Relaxed structures: HfS2 on SnS

In the stack, the two sheets are strained by up to about 3% to share a cell.

The stack (Hf12S40Sn16), relaxed in r2SCAN+rVV10:
68
Lattice="9.5786 0 0 -2.8574 14.3444 0 0 0 23.099" pbc="T T F"
Sn 3.011 0.821 6.996
Sn 8.638 2.611 7.009
Sn 4.687 4.407 7.013
Sn 0.738 6.205 7.01
Sn 6.37 7.999 7.004
Sn 2.422 9.786 7.011
Sn -1.526 11.579 7.008
Sn 4.104 13.373 7.003
S 9.389 0.078 7.412
S 5.439 1.872 7.404
S 1.481 3.665 7.382
S 7.105 5.457 7.372
S 3.162 7.244 7.397
S -0.786 9.039 7.422
S 4.842 10.836 7.418
S 0.893 12.634 7.407
S 2.63 0.972 9.54
S 3.726 13.518 9.545
S 8.254 2.771 9.56
S 4.304 4.557 9.572
S 0.347 6.342 9.566
S 5.977 8.138 9.556
S 2.029 9.942 9.56
S -1.903 11.732 9.556
Sn 5.822 1.707 9.945
Sn 1.873 3.503 9.92
Sn 7.489 5.31 9.918
Sn 3.546 7.108 9.949
Sn -0.392 8.896 9.972
Sn 5.247 10.686 9.962
Sn 1.285 12.483 9.954
Sn -2.661 14.271 9.958
S 2.365 0.57 13.216
S 8.511 1.766 13.218
S 5.077 2.963 13.227
S 1.652 4.157 13.24
S 7.802 5.349 13.24
S 4.372 6.539 13.227
S 0.937 7.736 13.213
S 7.085 8.933 13.214
S 3.653 10.125 13.218
S 0.218 11.319 13.219
S 6.364 12.518 13.218
S 2.936 13.717 13.217
Hf 0.311 0.174 14.658
Hf 6.461 1.368 14.662
Hf 3.029 2.565 14.669
Hf -0.401 3.758 14.667
Hf 5.745 4.948 14.671
Hf 2.313 6.147 14.672
Hf -1.117 7.344 14.67
Hf 5.03 8.536 14.662
Hf 1.597 9.728 14.654
Hf -1.833 10.922 14.653
Hf 4.314 12.119 14.658
Hf 0.883 13.321 14.661
S 4.403 0.964 16.095
S 0.97 2.157 16.099
S 7.121 3.35 16.1
S 3.69 4.554 16.104
S 0.259 5.757 16.1
S 6.402 6.951 16.096
S 2.971 8.14 16.097
S -0.457 9.335 16.098
S 5.69 10.531 16.092
S 2.256 11.725 16.088
S -1.176 12.92 16.087
S 4.975 14.114 16.089
